Relaxed surfaces of ScTaO4 (I-4m2)

Miller indices refer to the conventional cell with roughly a = 3.9 Å, c = 10.1 Å. A slab's termination, or an adsorbate's site, needn't be the most stable one. Unless it was free, the lattice is the bulk crystal's, which may come from another functional.

A (100) slab (24 O, 6 Sc and 6 Ta atoms), relaxed in r2SCAN:
36
Lattice="3.9249 0 0 0 10.2449 0 0 0 24.7123" pbc="T T F"
O 1.962 0.571 7.016
O 0 8.175 7.349
O 1.962 4.269 7.389
Sc 0 10.187 7.377
O 0 2.144 7.578
Ta 1.962 2.495 7.759
Ta 0 7.717 9.13
O 0 5.72 9.268
O 1.962 7.356 9.292
O 0 9.757 9.32
Sc 1.962 5.13 9.35
O 1.962 2.796 9.565
O 0 8.092 11.226
Sc 0 0.053 11.321
O 1.962 0.628 11.408
O 1.962 4.54 11.38
O 0 2.27 11.535
Ta 1.962 2.598 11.638
Ta 0 7.721 13.075
O 1.962 7.392 13.177
O 0 5.751 13.304
O 0 9.662 13.333
Sc 1.962 5.175 13.391
O 1.962 2.969 13.486
O 0 7.918 15.148
Sc 0 0.008 15.362
O 1.962 0.598 15.444
O 0 2.233 15.421
O 1.962 4.634 15.392
Ta 1.962 2.594 15.582
Ta 0 7.617 16.954
O 1.962 7.266 17.135
Sc 1.962 5.065 17.335
O 0 9.391 17.323
O 1.962 3.052 17.363
O 0 5.694 17.696

A (101) slab (16 O, 4 Sc and 4 Ta atoms), relaxed in r2SCAN with the first 10 atoms held:
24
Lattice="3.9249 0 0 -1.9625 5.4855 0 0 0 28.3173" pbc="T T F"
Sc 1.962 2.677 11.916
O 0 3.229 12.127
O 1.962 4.767 12.716
Ta 0 5.069 12.832
O 1.962 1.423 13.537
O 0 4.669 14.78
Sc 1.962 1.273 15.581
O 0 1.825 15.792
O 1.962 3.363 16.382
Ta 0 3.665 16.497
O 1.962 2.09 7.564
O 0 4.637 8.238
Sc 1.962 3.972 8.341
Ta 1.962 0.993 9.046
O 0 0.603 9.105
O 1.962 2.834 9.931
O 1.962 0.574 11.162
O 0 5.391 17.399
O 0 3.022 18.436
Sc 0 5 19.498
O 1.962 5.479 19.851
O 1.962 1.617 20.046
Ta 0 2.007 19.979
O 0 3.482 21.023

A (112) slab (20 O, 5 Sc and 5 Ta atoms), relaxed in r2SCAN:
30
Lattice="5.5507 0 0 0 5.826 0 0 0 26.7929" pbc="T T F"
O 5.501 1.559 7.606
O 4.185 4.732 7.586
Sc 5.329 3.317 8.549
Ta 4.417 0.426 8.617
O 3.972 2.26 9.463
O 0.067 5.369 9.694
O 2.799 0.036 9.893
O 1.302 3.189 9.997
Sc 2.689 1.969 10.972
Ta 1.546 4.867 10.984
O 1.364 0.75 11.931
O 2.835 3.896 12.024
O 4.136 1.742 12.442
O 0.06 4.418 12.351
Sc 5.502 0.538 13.396
Ta 4.306 3.451 13.396
O 0.06 2.484 14.442
O 4.136 5.159 14.35
O 2.835 3.005 14.769
O 1.364 0.325 14.862
Ta 1.546 2.034 15.809
Sc 2.689 4.932 15.821
O 1.302 3.712 16.796
O 2.799 1.039 16.9
O 0.067 1.532 17.099
O 3.972 4.641 17.33
Ta 4.417 0.649 18.176
Sc 5.329 3.584 18.244
O 4.185 2.169 19.207
O 5.501 5.342 19.187
